Relaxed structures: R-3m RbLuO2(0001) on R-3m RbTmS2(0001)

8 cells of RbLuO2(0001) on 6 of RbTmS2(0001), with [1-210] along [1-100]; the film is strained by +2.4% and +2.4% in the plane and −1.1% along its normal. The learned potential PET-MAD placed the film on the substrate, for up to three pairs of terminations. DFT then relaxed up to 6 Å on each side of the interface, with the rest of the substrate held and the rest of the film rigid, and the same atoms of each slab alone.

The interface (24 Lu, 48 O, 42 Rb, 36 S and 18 Tm atoms), relaxed in r2SCAN+rVV10:
168
Lattice="-5.9726 -3.4483 0 5.9726 -10.3448 0 0 0 56" pbc="T T F"
Rb 1.97 -10.357 7.08
Rb -0.021 -6.909 7.08
Rb -2.012 -3.461 7.08
S 3.976 -11.495 9.148
S 1.986 -8.047 9.148
S -0.005 -4.599 9.148
S -0.002 -11.493 9.166
S -1.993 -8.045 9.166
S -3.984 -4.596 9.166
Tm 3.991 -9.191 10.634
Tm 2 -5.742 10.634
Tm 0.009 -2.294 10.634
Tm 1.97 -12.654 10.665
Tm -0.021 -9.206 10.665
Tm -2.012 -5.757 10.665
S 5.959 -10.35 12.16
S 2 -10.337 12.159
S 0.009 -6.889 12.159
S 3.968 -6.902 12.16
S 1.977 -3.454 12.16
S -1.982 -3.44 12.159
Rb 0 -11.494 14.482
Rb -1.991 -8.046 14.482
Rb 1.991 -8.046 14.482
Rb -3.982 -4.598 14.482
Rb 0 -4.598 14.482
Rb -1.991 -1.149 14.482
S 0 -9.195 16.831
S 3.982 -9.195 16.831
S -1.991 -5.747 16.831
S 1.991 -5.747 16.831
S -3.982 -2.299 16.831
S 0 -2.299 16.831
Tm 1.991 -10.345 18.285
Tm 0 -6.896 18.285
Tm 3.982 -6.897 18.285
Tm -1.991 -3.448 18.285
Tm 1.991 -3.448 18.285
Tm 0 0 18.285
S 0 -11.494 19.738
S -1.991 -8.046 19.738
S 1.991 -8.046 19.738
S -3.982 -4.598 19.738
S 0 -4.598 19.738
S -1.991 -1.149 19.738
Rb 0 -9.195 22.087
Rb 3.982 -9.195 22.087
Rb -1.991 -5.747 22.087
Rb 1.991 -5.747 22.087
Rb -3.982 -2.299 22.087
Rb 0 -2.299 22.087
S 1.998 -10.341 24.45
S -3.963 -6.883 24.464
S 0.003 -6.899 24.458
S 3.958 -6.886 24.453
S -1.988 -3.446 24.46
S 0.005 -0.024 24.451
Tm -0.014 -11.502 25.873
Tm -1.994 -8.04 25.936
Tm 1.983 -8.041 25.911
Tm -3.969 -4.596 25.934
Tm 0.025 -4.588 25.897
Tm -1.986 -1.157 25.912
S 1.95 -12.615 27.335
S -0.017 -9.24 27.327
S -1.914 -5.712 27.349
S 3.992 -9.204 27.36
S 1.977 -5.737 27.418
S 0.01 -2.311 27.407
Rb 2.021 -10.141 29.689
Rb 3.787 -6.968 29.779
Rb -0.005 -0.135 29.762
Rb 0.025 -7.641 30.01
Rb 0.128 -4.447 29.953
Rb -3.174 -6.213 30.078
Rb -2.651 -2.781 30.076
O -0.888 -9.544 32.027
O 2.053 -7.876 31.984
O -0.951 -6.113 32.01
O -3.892 -4.397 32.021
O 2.052 -4.416 32.049
O 2.108 -11.365 32.058
O 5.042 -9.588 32.09
O -0.887 -2.696 32.052
Lu 1.079 -13.022 33.112
Lu 4.069 -11.296 33.118
Lu 1.07 -9.588 33.095
Lu -1.917 -7.878 33.106
Lu 4.069 -7.884 33.079
Lu 1.098 -6.141 33.102
Lu 1.058 -2.674 33.13
Lu -1.907 -4.421 33.155
O 0.077 -11.299 34.189
O 3.061 -9.573 34.195
O 0.083 -7.857 34.185
O -2.902 -6.136 34.204
O 3.06 -6.142 34.178
O 0.083 -4.422 34.205
O -2.899 -2.7 34.221
O 0.093 -0.972 34.215
Rb 2.075 -11.31 36.292
Rb -0.911 -9.586 36.292
Rb 5.061 -9.586 36.292
Rb 2.075 -7.862 36.292
Rb -0.911 -6.138 36.292
Rb -3.898 -4.414 36.292
Rb 2.075 -4.414 36.292
Rb -0.911 -2.69 36.292
O 1.08 -13.034 38.394
O 4.066 -11.31 38.394
O 1.08 -9.586 38.394
O -1.907 -7.862 38.394
O 4.066 -7.862 38.394
O 1.08 -6.137 38.394
O -1.907 -4.413 38.394
O 1.08 -2.689 38.394
Lu 0.084 -11.31 39.477
Lu 3.071 -9.586 39.477
Lu 0.084 -7.862 39.477
Lu -2.902 -6.138 39.477
Lu 3.071 -6.138 39.477
Lu 0.084 -4.414 39.477
Lu -2.902 -2.69 39.477
Lu 0.084 -0.966 39.477
O 2.076 -11.311 40.562
O -0.91 -9.587 40.562
O 5.062 -9.587 40.562
O 2.076 -7.863 40.562
O -0.91 -6.138 40.562
O -3.897 -4.414 40.562
O 2.076 -4.414 40.562
O -0.91 -2.69 40.562
Rb 1.08 -13.034 42.663
Rb 4.066 -11.31 42.663
Rb 1.08 -9.586 42.663
Rb -1.907 -7.862 42.663
Rb 4.066 -7.862 42.663
Rb 1.08 -6.138 42.663
Rb -1.907 -4.414 42.663
Rb 1.08 -2.69 42.663
O 0.1 -11.283 44.745
O 3.061 -9.603 44.703
O 0.075 -7.879 44.703
O -2.911 -6.154 44.703
O 3.087 -6.11 44.745
O 0.1 -4.386 44.745
O -2.886 -2.662 44.745
O 0.075 -0.982 44.703
Lu 5.07 -9.57 45.802
Lu 2.084 -7.846 45.802
Lu -0.902 -6.121 45.802
Lu -3.889 -4.397 45.802
Lu 2.068 -11.323 45.907
Lu -0.918 -9.599 45.907
Lu 2.068 -4.427 45.907
Lu -0.918 -2.703 45.907
O 1.056 -13.074 46.877
O 4.043 -7.902 46.877
O 1.056 -6.178 46.877
O -1.93 -4.454 46.877
O 4.1 -11.251 46.965
O 1.114 -9.527 46.965
O -1.872 -7.803 46.965
O 1.114 -2.63 46.965
Rb 3.128 -9.493 48.826
Rb 0.141 -7.769 48.826
Rb -2.845 -6.045 48.826
Rb 0.141 -0.872 48.826

The strained slab of R-3m RbLuO2(0001) alone (24 Lu, 48 O and 24 Rb atoms), relaxed in r2SCAN+rVV10:
96
Lattice="-5.9726 -3.4483 0 5.9726 -10.3448 0 0 0 32" pbc="T T F"
Rb 3.011 -9.686 6.739
Rb 0.025 -7.962 6.739
Rb -2.961 -6.238 6.739
Rb 0.025 -1.065 6.739
O 5.025 -9.646 8.508
O 2.039 -7.922 8.508
O -0.947 -6.198 8.508
O -3.934 -4.473 8.508
O 2.1 -11.264 8.613
O -0.886 -9.54 8.613
O 2.1 -4.368 8.613
O -0.886 -2.644 8.613
Lu 1.09 -13.013 9.57
Lu 4.077 -7.84 9.57
Lu 1.09 -6.116 9.57
Lu -1.896 -4.392 9.57
Lu 4.057 -11.323 9.69
Lu 1.07 -9.599 9.69
Lu -1.916 -7.875 9.69
Lu 1.07 -2.703 9.69
O 0.065 -11.339 10.687
O 3.083 -9.561 10.735
O 0.097 -7.837 10.735
O 3.052 -6.167 10.687
O -2.889 -6.112 10.735
O 0.065 -4.443 10.687
O -2.921 -2.719 10.687
O 0.097 -0.94 10.735
Rb 2.075 -11.309 12.814
Rb -0.912 -9.585 12.814
Rb 5.061 -9.585 12.814
Rb 2.075 -7.861 12.814
Rb -0.912 -6.137 12.814
Rb -3.898 -4.412 12.814
Rb 2.075 -4.412 12.814
Rb -0.912 -2.688 12.814
O 1.079 -13.033 14.917
O 4.066 -11.309 14.917
O 1.079 -9.584 14.917
O -1.907 -7.86 14.917
O 4.066 -7.86 14.917
O 1.079 -6.136 14.917
O -1.907 -4.412 14.917
O 1.079 -2.688 14.917
Lu 0.084 -11.309 16
Lu 3.07 -9.585 16
Lu 0.084 -7.861 16
Lu -2.902 -6.137 16
Lu 3.07 -6.137 16
Lu 0.084 -4.413 16
Lu -2.902 -2.688 16
Lu 0.084 -0.964 16
O 2.076 -11.31 17.085
O -0.911 -9.585 17.085
O 5.062 -9.585 17.085
O 2.076 -7.861 17.085
O -0.911 -6.137 17.085
O -3.897 -4.413 17.085
O 2.076 -4.413 17.085
O -0.911 -2.689 17.085
Rb 1.079 -13.033 19.186
Rb 4.065 -11.309 19.186
Rb 1.079 -9.585 19.186
Rb -1.907 -7.861 19.186
Rb 4.065 -7.861 19.186
Rb 1.079 -6.137 19.186
Rb -1.907 -4.412 19.186
Rb 1.079 -2.688 19.186
O 3.061 -9.601 21.226
O 0.075 -7.877 21.226
O -2.912 -6.153 21.226
O 0.075 -0.981 21.226
O 0.1 -11.281 21.267
O 3.086 -6.109 21.267
O 0.1 -4.385 21.267
O -2.886 -2.661 21.267
Lu 5.07 -9.568 22.324
Lu 2.084 -7.844 22.324
Lu -0.903 -6.12 22.324
Lu -3.889 -4.396 22.324
Lu 2.068 -11.322 22.429
Lu -0.918 -9.598 22.429
Lu 2.068 -4.425 22.429
Lu -0.918 -2.701 22.429
O 1.056 -13.073 23.399
O 4.042 -7.901 23.399
O 1.056 -6.176 23.399
O -1.93 -4.452 23.399
O 4.1 -11.25 23.488
O 1.114 -9.525 23.488
O -1.873 -7.801 23.488
O 1.114 -2.629 23.488
Rb 3.127 -9.492 25.349
Rb 0.141 -7.768 25.349
Rb -2.845 -6.043 25.349
Rb 0.141 -0.871 25.349
